Crystal record: Zr2Au3 (P4/nmm)

Zr2Au3 was derived from Ti2Au3 (P4/nmm; itself a constructed crystal) by replacing Ti by Zr.

We optimised the atoms and lattice with plane-wave r2SCAN, keeping the symmetry. For comparison we relaxed it with the hybrid HSE06, PBEsol and the machine-learned potential MACE-MPA-0.

Computing times, on virtual CPUs of a shared Intel Xeon server
Method | k-points | One run
r2SCAN | 10×10×2 | 2.8 min on 1 CPU
PBEsol | 10×10×2 | 72 s on 1 CPU
r2SCAN (second run) | 10×10×2 | 91 s on 1 CPU
HSE06 | 10×10×2 | 1.7 min on 8 CPUs
MACE-MPA-0 | n/a | under 1 s on 1 CPU
One run is the wall time to compute the 10-atom cell from scratch, at fixed geometry with those k-points, plus any analysis of its bands, orbitals and charges, which differs between methods.

HSE06 tends to make a metal's bands too wide and its moments too large, so a GGA is often nearer to measurement. The density of states is a broadened average over interpolated bands, and can be 20% or more from the value at the Fermi level itself.

The crystal is tetragonal, P4/nmm (No. 129, origin choice 1), with a = 3.565 Å, c = 15.128 Å. Its sites are Zr 2c (1/2, 0, 0.0631), 2c (0, 1/2, 0.3536); Au 2c (1/2, 0, 0.2588), 2c (1/2, 0, 0.4525), 2c (0, 1/2, 0.1571).

Formation energy (eV/atom): r2SCAN gives −0.636, HSE06 gives −0.612, PBEsol gives −0.624, MACE-MPA-0 gives −0.535
Volume per atom (Å³): r2SCAN gives 19.23, HSE06 gives 19.13, PBEsol gives 18.71, MACE-MPA-0 gives 19.57
Bulk modulus (GPa): PBEsol gives 158
Density of states at E_F (states/eV per atom): r2SCAN gives 0.42, HSE06 gives 0.31, PBEsol gives 0.47
Shear modulus (GPa): PBEsol gives 57
Highest phonon at Γ (cm⁻¹): r2SCAN gives 219, PBEsol gives 221, MACE-MPA-0 gives 187

It has no band gap in r2SCAN, and the states at the Fermi level are mainly Zr d. It has none in HSE06 either.

At 0 K, r2SCAN finds no imaginary vibration at the zone centre, though MACE-MPA-0 finds almost no stiffness against one strain.